Relaxed structures: P4/mmm Ca3BN3(110) on P2/c YTaO4(001)

2 cells of Ca3BN3(110) on 3 of YTaO4(001), with [1-10] along [100]; the film is strained by +1.9% and +0.6% in the plane and −0.4% along its normal. The learned potential PET-MAD placed the film on the substrate, for up to three pairs of terminations. DFT then relaxed up to 6 Å on each side of the interface, with the rest of the substrate held and the rest of the film rigid, and the same atoms of each slab alone.

The interface (18 B, 54 Ca, 54 N, 84 O, 21 Ta and 21 Y atoms), relaxed in r2SCAN+rVV10:
252
Lattice="5.1082 0 0 0 16.295 0 0 0 53.76" pbc="T T F"
O 0.202 2.719 6.969
O 0.202 8.15 6.969
O 0.202 13.582 6.969
O 3.307 0.319 7.14
O 3.307 5.75 7.14
O 3.307 11.182 7.14
Ta 4.409 1.507 8.017
Ta 4.409 6.939 8.017
Ta 4.409 12.371 8.017
Y 1.83 4.14 8.059
Y 1.83 9.572 8.059
Y 1.83 15.003 8.059
O 0.621 0.374 8.768
O 0.621 5.806 8.768
O 0.621 11.238 8.768
O 3.093 2.471 9.108
O 3.093 7.902 9.108
O 3.093 13.334 9.108
O 0.446 2.992 9.579
O 0.446 8.424 9.579
O 0.446 13.855 9.579
O 3.041 5.033 9.833
O 3.041 10.465 9.833
O 3.041 15.897 9.833
Y 1.645 1.291 10.659
Ta 4.214 3.819 10.67
Y 1.645 6.723 10.659
Ta 4.214 9.251 10.67
Y 1.645 12.155 10.659
Ta 4.214 14.683 10.67
O 0.248 5.043 11.477
O 0.248 10.475 11.477
O 0.248 15.907 11.477
O 2.868 3.033 11.884
O 2.868 8.465 11.884
O 2.868 13.896 11.884
O 0.135 2.419 12.095
O 0.135 7.851 12.095
O 0.135 13.283 12.095
O 2.726 0.444 12.512
O 2.726 5.876 12.512
O 2.726 11.307 12.512
Ta 3.907 1.658 13.304
Y 1.353 4.16 13.304
Ta 3.907 7.089 13.304
Y 1.353 9.592 13.304
Ta 3.907 12.521 13.304
Y 1.353 15.024 13.304
O 5.089 0.444 14.097
O 5.089 5.876 14.097
O 5.089 11.307 14.097
O 2.576 2.378 14.579
O 2.576 7.81 14.579
O 2.576 13.242 14.579
O 4.938 3.053 14.659
O 4.938 8.485 14.659
O 4.938 13.917 14.659
O 2.425 4.988 15.141
O 2.425 10.419 15.141
O 2.425 15.851 15.141
Y 1.053 1.271 15.934
Ta 3.607 3.774 15.934
Y 1.053 6.703 15.934
Ta 3.607 9.206 15.934
Y 1.053 12.135 15.934
Ta 3.607 14.637 15.934
O 4.788 4.988 16.726
O 4.788 10.419 16.726
O 4.788 15.851 16.726
O 2.275 3.053 17.209
O 2.275 8.485 17.209
O 2.275 13.917 17.209
O 4.637 2.378 17.288
O 4.637 7.81 17.288
O 4.637 13.242 17.288
O 2.124 0.444 17.77
O 2.124 5.876 17.77
O 2.124 11.307 17.77
Ta 3.306 1.658 18.563
Y 0.752 4.16 18.563
Ta 3.306 7.089 18.563
Y 0.752 9.592 18.563
Ta 3.306 12.521 18.563
Y 0.752 15.024 18.563
O 4.488 0.444 19.355
O 4.488 5.876 19.355
O 4.488 11.307 19.355
O 1.958 7.88 19.736
O 1.997 2.444 19.766
O 1.962 13.287 19.781
O 4.387 3.045 19.93
O 4.351 8.446 20.049
O 4.335 13.908 19.988
O 1.851 10.551 20.351
O 1.831 15.895 20.363
O 1.905 5.068 20.484
Y 0.529 1.318 21.127
Ta 3.139 3.873 21.192
Ta 2.945 9.29 21.162
Y 0.371 12.111 21.22
Ta 2.953 14.652 21.17
Y 0.493 6.731 21.35
O 4.024 15.994 22.013
O 4.364 4.947 22.071
O 4.104 10.41 22.139
O 1.648 8.47 22.199
O 1.886 2.924 22.317
O 1.544 13.872 22.256
O 4.352 2.409 22.627
O 3.965 13.372 22.702
O 1.454 0.418 23.09
O 4.364 7.633 23.14
O 1.351 11.295 23.102
O 1.731 5.773 23.48
Ta 2.981 1.459 23.586
Y 0.148 15.04 23.721
Ta 2.543 12.534 23.815
Y 0.349 9.416 23.903
Y 0.524 3.976 23.96
Ta 3.011 6.806 24.409
O 3.969 0.304 24.635
O 2.35 8.63 24.594
O 4.372 5.434 24.82
O 2.586 2.707 24.885
O 3.523 11.479 24.936
O 1.542 13.677 24.891
N 2.772 6.662 26.388
Ca 3.149 4.246 26.55
N 0.18 9.129 26.477
N 0.516 3.675 26.644
Ca 0.39 6.565 26.687
Ca 2.838 9.016 26.681
Ca 3.401 0.567 26.831
B 0.704 2.331 26.803
B 0.466 10.416 26.815
N 0.851 1.016 27.01
Ca 3.349 12.407 26.998
N 3.571 14.626 27.072
Ca 0.844 14.654 27.064
N 0.842 11.619 27.229
N 0.5 6.538 29.098
N 3.124 3.922 29.179
Ca 0.574 4.247 29.161
Ca 0.499 8.821 29.212
B 3.207 2.57 29.274
Ca 3.083 6.54 29.28
N 3.05 9.176 29.253
Ca 0.737 0.661 29.362
N 3.305 1.234 29.391
B 3.161 10.523 29.353
Ca 0.72 12.389 29.429
N 0.817 14.671 29.408
Ca 3.308 14.693 29.399
N 3.291 11.854 29.46
Ca 3.203 0.643 31.803
N 0.646 1.118 31.803
B 0.65 2.464 31.805
N 0.654 3.809 31.806
Ca 3.206 4.284 31.806
Ca 0.65 6.537 31.805
N 3.204 6.537 31.805
Ca 3.203 8.79 31.803
N 0.646 9.266 31.803
B 0.65 10.611 31.805
N 0.654 11.957 31.806
Ca 3.206 12.432 31.806
Ca 0.65 14.685 31.805
N 3.204 14.685 31.805
Ca 0.649 0.643 34.299
N 3.2 1.118 34.299
B 3.204 2.464 34.3
N 3.208 3.809 34.302
Ca 0.652 4.284 34.302
N 0.65 6.537 34.3
Ca 3.204 6.537 34.3
Ca 0.649 8.79 34.299
N 3.2 9.266 34.299
B 3.204 10.611 34.3
N 3.208 11.957 34.302
Ca 0.652 12.432 34.302
N 0.65 14.685 34.3
Ca 3.204 14.685 34.3
Ca 3.203 0.643 36.795
N 0.646 1.118 36.794
B 0.65 2.464 36.796
N 0.654 3.809 36.798
Ca 3.206 4.284 36.798
Ca 0.65 6.537 36.796
N 3.204 6.537 36.796
Ca 3.203 8.79 36.795
N 0.646 9.266 36.794
B 0.65 10.611 36.796
N 0.654 11.957 36.798
Ca 3.206 12.432 36.798
Ca 0.65 14.685 36.796
N 3.204 14.685 36.796
Ca 0.649 0.643 39.291
N 3.2 1.118 39.29
B 3.204 2.464 39.292
N 3.208 3.809 39.294
Ca 0.652 4.284 39.294
N 0.65 6.537 39.292
Ca 3.204 6.537 39.292
Ca 0.649 8.79 39.291
N 3.2 9.266 39.29
B 3.204 10.611 39.292
N 3.208 11.957 39.294
Ca 0.652 12.432 39.294
N 0.65 14.685 39.292
Ca 3.204 14.685 39.292
Ca 3.203 0.643 41.786
N 0.646 1.118 41.786
B 0.65 2.464 41.788
N 0.654 3.809 41.789
Ca 3.206 4.284 41.789
Ca 0.65 6.537 41.788
N 3.204 6.537 41.788
Ca 3.203 8.79 41.786
N 0.646 9.266 41.786
B 0.65 10.611 41.788
N 0.654 11.957 41.789
Ca 3.206 12.432 41.789
Ca 0.65 14.685 41.788
N 3.204 14.685 41.788
Ca 3.206 6.536 44.239
Ca 3.206 14.683 44.239
Ca 0.649 0.672 44.282
N 3.2 1.119 44.273
B 3.205 2.466 44.28
N 3.208 3.813 44.273
Ca 0.653 4.254 44.283
N 0.65 6.537 44.271
Ca 0.649 8.82 44.282
N 3.2 9.266 44.273
B 3.205 10.613 44.28
N 3.208 11.96 44.273
Ca 0.653 12.402 44.283
N 0.65 14.684 44.271
Ca 0.655 6.539 46.643
Ca 0.655 14.686 46.643
N 0.643 1.102 46.72
N 0.655 3.81 46.716
N 3.199 6.534 46.667
N 0.643 9.249 46.72
N 0.655 11.958 46.716
N 3.199 14.682 46.667
Ca 3.207 0.592 46.773
B 0.649 2.456 46.772
Ca 3.208 4.333 46.775
Ca 3.207 8.739 46.773
B 0.649 10.604 46.772
Ca 3.208 12.481 46.775

The strained slab of P4/mmm Ca3BN3(110) alone (18 B, 54 Ca and 54 N atoms), relaxed in r2SCAN+rVV10:
126
Lattice="5.1082 0 0 0 16.295 0 0 0 33.6" pbc="T T F"
Ca 3.167 0.603 6.83
B 0.612 2.468 6.84
Ca 3.167 4.337 6.833
Ca 3.167 8.751 6.83
B 0.612 10.615 6.84
Ca 3.167 12.485 6.833
N 0.61 1.113 6.887
N 0.615 3.823 6.892
Ca 0.614 6.546 6.947
N 3.166 6.544 6.929
N 0.61 9.26 6.887
N 0.615 11.97 6.892
Ca 0.614 14.694 6.947
N 3.166 14.691 6.929
Ca 0.612 0.677 9.316
N 3.164 1.124 9.315
B 3.166 2.474 9.312
N 3.168 3.823 9.32
Ca 0.614 4.269 9.319
N 0.612 6.547 9.311
Ca 0.612 8.825 9.316
N 3.164 9.272 9.315
B 3.166 10.621 9.312
N 3.168 11.971 9.32
Ca 0.614 12.416 9.319
N 0.612 14.694 9.311
Ca 3.167 6.546 9.356
Ca 3.167 14.693 9.356
Ca 3.165 0.654 11.806
N 0.608 1.13 11.806
B 0.612 2.475 11.808
N 0.616 3.821 11.809
Ca 3.168 4.296 11.809
Ca 0.613 6.549 11.808
N 3.167 6.549 11.808
Ca 3.165 8.802 11.806
N 0.608 9.277 11.806
B 0.612 10.623 11.808
N 0.616 11.969 11.809
Ca 3.168 12.444 11.809
Ca 0.613 14.696 11.808
N 3.167 14.696 11.808
Ca 0.611 0.654 14.302
N 3.163 1.13 14.302
B 3.166 2.475 14.304
N 3.17 3.821 14.305
Ca 0.614 4.296 14.305
N 0.612 6.549 14.304
Ca 3.167 6.549 14.304
Ca 0.611 8.802 14.302
N 3.163 9.277 14.302
B 3.166 10.623 14.304
N 3.17 11.969 14.305
Ca 0.614 12.444 14.305
N 0.612 14.696 14.304
Ca 3.167 14.696 14.304
Ca 3.165 0.654 16.798
N 0.608 1.13 16.798
B 0.612 2.475 16.8
N 0.616 3.821 16.801
Ca 3.168 4.296 16.801
Ca 0.613 6.549 16.8
N 3.167 6.549 16.799
Ca 3.165 8.802 16.798
N 0.608 9.277 16.798
B 0.612 10.623 16.8
N 0.616 11.969 16.801
Ca 3.168 12.444 16.801
Ca 0.613 14.696 16.8
N 3.167 14.696 16.799
Ca 0.611 0.654 19.294
N 3.163 1.13 19.294
B 3.166 2.475 19.295
N 3.17 3.821 19.297
Ca 0.614 4.296 19.297
N 0.612 6.549 19.295
Ca 3.167 6.549 19.295
Ca 0.611 8.802 19.294
N 3.163 9.277 19.294
B 3.166 10.623 19.295
N 3.17 11.969 19.297
Ca 0.614 12.444 19.297
N 0.612 14.696 19.295
Ca 3.167 14.696 19.295
Ca 3.165 0.654 21.79
N 0.608 1.13 21.789
B 0.612 2.475 21.791
N 0.616 3.821 21.793
Ca 3.168 4.296 21.793
Ca 0.613 6.549 21.791
N 3.167 6.549 21.791
Ca 3.165 8.802 21.79
N 0.608 9.277 21.789
B 0.612 10.623 21.791
N 0.616 11.969 21.793
Ca 3.168 12.444 21.793
Ca 0.613 14.696 21.791
N 3.167 14.696 21.791
Ca 3.168 6.547 24.242
Ca 3.168 14.695 24.242
Ca 0.612 0.684 24.285
N 3.163 1.131 24.276
B 3.167 2.477 24.283
N 3.17 3.824 24.276
Ca 0.615 4.266 24.286
N 0.612 6.548 24.275
Ca 0.612 8.832 24.285
N 3.163 9.278 24.276
B 3.167 10.625 24.283
N 3.17 11.972 24.276
Ca 0.615 12.413 24.286
N 0.612 14.696 24.275
Ca 0.618 6.55 26.646
Ca 0.618 14.698 26.646
N 0.605 1.113 26.724
N 0.617 3.822 26.719
N 3.161 6.546 26.67
N 0.605 9.261 26.724
N 0.617 11.969 26.719
N 3.161 14.693 26.67
Ca 3.169 0.603 26.776
B 0.612 2.468 26.775
Ca 3.17 4.345 26.778
Ca 3.169 8.751 26.776
B 0.612 10.616 26.775
Ca 3.17 12.493 26.778
